Relaxed surfaces of Bi4Sm2Mg2NiCu (R3m)

Miller indices refer to the conventional cell with roughly a = 4.4 Å, c = 44.0 Å. A slab's termination, or an adsorbate's site, needn't be the most stable one. Unless it was free, the lattice is the bulk crystal's, which may come from another functional.

A (01-18) slab (32 Bi, 8 Cu, 16 Mg, 8 Ni and 16 Sm atoms), relaxed in r2SCAN+rVV10 with the first 36 atoms held:
80
Lattice="8.8857 0 0 0 18.0015 0 0 0 28.1562" pbc="T T F"
Mg 2.221 11.16 12.396
Mg 6.664 11.16 12.396
Bi 0 17.968 12.436
Bi 4.443 17.968 12.436
Sm 2.221 2.362 12.536
Sm 6.664 2.362 12.536
Bi 0 4.606 12.532
Bi 4.443 4.606 12.532
Bi 0 13.615 12.538
Bi 4.443 13.615 12.538
Mg 2.221 15.84 12.52
Mg 6.664 15.84 12.52
Sm 2.221 6.883 12.55
Sm 6.664 6.883 12.55
Bi 0 9.153 12.564
Bi 4.443 9.153 12.564
Cu 0 11.372 14.103
Cu 4.443 11.372 14.103
Ni 0 15.799 14.053
Ni 4.443 15.799 14.053
Mg 0 8.967 15.557
Mg 4.443 8.967 15.557
Bi 2.221 15.775 15.597
Bi 6.664 15.775 15.597
Sm 0 0.168 15.697
Sm 4.443 0.168 15.697
Bi 2.221 2.413 15.693
Bi 6.664 2.413 15.693
Sm 0 4.69 15.712
Sm 4.443 4.69 15.712
Bi 2.221 6.96 15.726
Bi 6.664 6.96 15.726
Bi 2.221 11.422 15.699
Bi 6.664 11.422 15.699
Mg 0 13.647 15.682
Mg 4.443 13.647 15.682
Ni 0 2.291 8.212
Cu 4.443 15.624 8.359
Bi 2.231 6.865 9.23
Bi 6.655 6.865 9.23
Bi 2.19 11.388 9.215
Bi 6.696 11.388 9.215
Bi 2.313 2.189 9.251
Bi 6.573 2.189 9.251
Bi 2.069 15.753 9.336
Bi 6.817 15.753 9.336
Mg 0 13.35 9.401
Mg 4.443 0.036 9.468
Mg 0 0.078 9.502
Sm 0 4.6 9.454
Sm 4.443 4.648 9.45
Sm 0 9.11 9.485
Sm 4.443 9.148 9.483
Mg 4.443 13.2 9.478
Ni 2.227 17.986 10.882
Ni 6.658 17.986 10.882
Cu 2.21 13.529 10.977
Cu 6.676 13.529 10.977
Ni 2.222 13.627 17.2
Ni 6.663 13.627 17.2
Cu 2.216 9.15 17.304
Cu 6.67 9.15 17.304
Mg 2.331 6.52 18.552
Mg 6.555 6.52 18.552
Mg 2.166 11.481 18.708
Mg 6.72 11.481 18.708
Sm 2.266 2.419 18.782
Sm 6.619 2.419 18.782
Bi 0 13.647 18.775
Bi 4.443 13.652 18.795
Sm 2.178 15.994 18.777
Sm 6.708 15.994 18.777
Bi 4.443 9.107 18.913
Bi 0 9.405 18.914
Bi 0 0.22 18.97
Bi 4.443 0.153 18.981
Bi 0 4.599 19.127
Bi 4.443 4.662 19.069
Cu 0 7.041 19.723
Ni 4.443 11.388 19.889

A (01-18) slab (16 Bi, 4 Cu, 8 Mg, 4 Ni and 8 Sm atoms), relaxed in r2SCAN+rVV10 with the first 20 atoms held:
40
Lattice="4.4429 0 0 0 18.0015 0 0 0 26.6517" pbc="T T F"
Mg 2.221 2.388 10.891
Bi 0 9.196 10.931
Bi 0 4.843 11.033
Mg 2.221 7.068 11.016
Sm 2.221 11.591 11.031
Bi 0 13.835 11.028
Sm 2.221 16.112 11.046
Bi 0 0.38 11.06
Ni 0 7.027 12.548
Cu 0 2.599 12.599
Mg 0 0.195 14.053
Bi 2.221 7.003 14.093
Bi 2.221 2.65 14.195
Mg 0 4.875 14.177
Sm 0 9.398 14.193
Bi 2.221 11.642 14.189
Sm 0 13.919 14.207
Bi 2.221 16.189 14.221
Ni 2.221 4.834 15.71
Cu 2.221 0.406 15.76
Bi 2.221 2.648 7.73
Bi 2.221 16.051 7.745
Bi 2.221 11.421 7.793
Mg 0 4.679 7.905
Bi 2.221 6.997 7.865
Sm 0 0.352 7.973
Mg 0 9.352 7.961
Sm 0 13.757 7.953
Ni 2.221 9.188 9.367
Cu 2.221 4.767 9.477
Mg 2.221 15.669 17.018
Mg 2.221 2.711 17.216
Bi 0 4.906 17.308
Sm 2.221 7.211 17.265
Sm 2.221 11.565 17.272
Bi 0 0.475 17.408
Bi 0 9.382 17.484
Bi 0 13.76 17.649
Cu 0 16.169 18.422
Ni 0 2.716 18.506

A (01-15) slab (12 Bi, 3 Cu, 6 Mg, 3 Ni and 6 Sm atoms), relaxed in r2SCAN+rVV10 with the first 10 atoms held:
30
Lattice="4.4429 0 0 2.2214 16.1215 0 0 0 25.5501" pbc="T T F"
Mg 2.221 13.708 11.26
Bi 4.443 11.529 11.713
Mg 2.221 9.095 12.056
Bi 4.443 7.159 12.615
Ni 4.443 13.969 12.771
Sm 2.221 4.931 13.046
Bi 4.443 2.694 13.475
Cu 4.443 9.637 13.689
Sm 2.221 0.494 13.919
Bi 2.221 14.248 14.29
Bi 2.221 12.991 8.095
Mg 4.443 14.792 8.15
Mg 4.443 10.757 8.72
Bi 2.221 8.771 8.863
Ni 2.221 15.37 9.414
Sm 4.443 6.588 9.587
Bi 2.221 4.308 9.787
Cu 2.221 11.148 10.225
Sm 4.443 2.133 10.384
Bi 4.443 15.911 10.809
Mg 4.443 12.171 14.748
Bi 2.221 10.06 15.265
Mg 4.443 7.287 15.449
Ni 2.221 12.483 16.279
Bi 2.221 5.471 16.403
Sm 4.443 3.229 16.519
Cu 2.221 7.991 16.694
Bi 2.221 1.123 17.137
Sm 2.221 15.059 17.411
Bi 4.443 12.714 17.675

A (01-12) slab (12 Bi, 3 Cu, 6 Mg, 3 Ni and 6 Sm atoms), relaxed in r2SCAN+rVV10 with the first 14 atoms held:
30
Lattice="4.4429 0 0 0 15.012 0 0 0 27.7928" pbc="T T F"
Mg 2.221 11.411 11.521
Sm 0 4.147 11.563
Bi 2.221 1.932 12.481
Bi 0 9.66 12.519
Cu 0 12.321 12.981
Mg 0 0.038 13.454
Sm 2.221 7.596 13.463
Bi 0 5.523 14.405
Bi 2.221 13.039 14.407
Ni 2.221 0.646 14.861
Mg 0 10.753 15.312
Sm 2.221 3.489 15.354
Bi 0 1.275 16.272
Bi 2.221 9.003 16.31
Mg 0 11.847 8.341
Bi 2.221 10.189 8.465
Cu 2.221 12.879 9.334
Mg 2.221 0.815 9.801
Sm 0 8.238 9.795
Bi 2.221 6.123 10.432
Bi 0 13.841 10.495
Ni 0 1.334 11.148
Cu 2.221 11.637 16.754
Sm 0 6.913 17.177
Mg 2.221 14.298 17.204
Bi 0 12.391 18.126
Bi 2.221 4.954 18.283
Ni 0 14.986 18.551
Sm 0 2.898 19.08
Bi 2.221 0.691 19.803

A (0 1 -1 11) slab (16 Bi, 4 Cu, 8 Mg, 4 Ni and 8 Sm atoms), relaxed in r2SCAN+rVV10 with the first 16 atoms held:
40
Lattice="4.4429 0 0 2.2214 20.4405 0 0 0 27.0266" pbc="T T F"
Bi 2.221 15.129 11.463
Mg 4.443 17.33 11.79
Bi 2.221 19.446 12.036
Sm 2.221 1.355 12.506
Cu 2.221 12.67 12.663
Bi 4.443 3.574 12.849
Sm 2.221 5.82 13.219
Ni 2.221 17.053 13.298
Bi 4.443 8.06 13.584
Mg 2.221 10.07 13.728
Bi 4.443 12.473 14.248
Mg 2.221 14.674 14.575
Bi 4.443 16.79 14.82
Sm 2.221 19.14 15.29
Cu 4.443 10.015 15.448
Bi 2.221 0.918 15.633
Ni 4.443 1.871 8.164
Bi 4.443 17.647 8.694
Mg 2.221 19.694 9.049
Bi 2.221 1.613 9.295
Sm 4.443 4.073 9.786
Bi 2.221 6.334 9.957
Cu 4.443 15.404 10.07
Sm 4.443 8.549 10.538
Ni 4.443 19.642 10.484
Bi 2.221 10.83 10.627
Mg 4.443 12.749 11.072
Sm 4.443 3.096 16.063
Ni 4.443 14.419 16.068
Bi 2.221 5.409 16.42
Mg 4.443 7.516 16.386
Bi 2.221 9.97 17.167
Mg 4.443 12.101 17.246
Bi 2.221 14.147 17.635
Cu 2.221 7.529 17.845
Sm 4.443 16.446 17.995
Bi 2.221 18.592 18.524
Sm 2.221 0.348 18.677
Mg 2.221 4.073 18.913
Bi 4.443 2.497 19.444
